Relaxed point defects in LaPd3 (Pm-3m)

Each is one defect in a periodic cell, named by the atoms that it adds and removes. Nearby atoms may have rearranged, and its site needn't be the most stable one. Unless it was free, the lattice is the bulk crystal's, which may come from another functional.

One interstitial B atom (BLa4Pd12), relaxed in r2SCAN with the lattice free:
17
Lattice="-4.2358 -4.2358 -4.2358 -4.2358 -4.2358 4.2358 -4.2358 4.2358 4.2358" pbc="T T T"
Pd -4.334 -2.161 -2.119
Pd -6.393 -2.161 -0.001
La -4.275 -0.043 -0.001
Pd -6.393 -4.22 2.117
Pd -8.51 -2.161 2.117
Pd -4.275 -2.161 2.117
Pd -6.393 -0.103 2.117
Pd -2.157 -0.043 2.117
B -6.393 2.074 2.117
Pd -4.215 2.074 2.117
Pd -10.628 -2.161 4.175
Pd -6.393 -2.161 4.235
La -8.51 -0.043 4.235
La -4.275 -0.043 4.235
La -4.275 4.192 4.235
Pd -6.393 2.074 4.294
Pd -6.393 -0.043 6.353
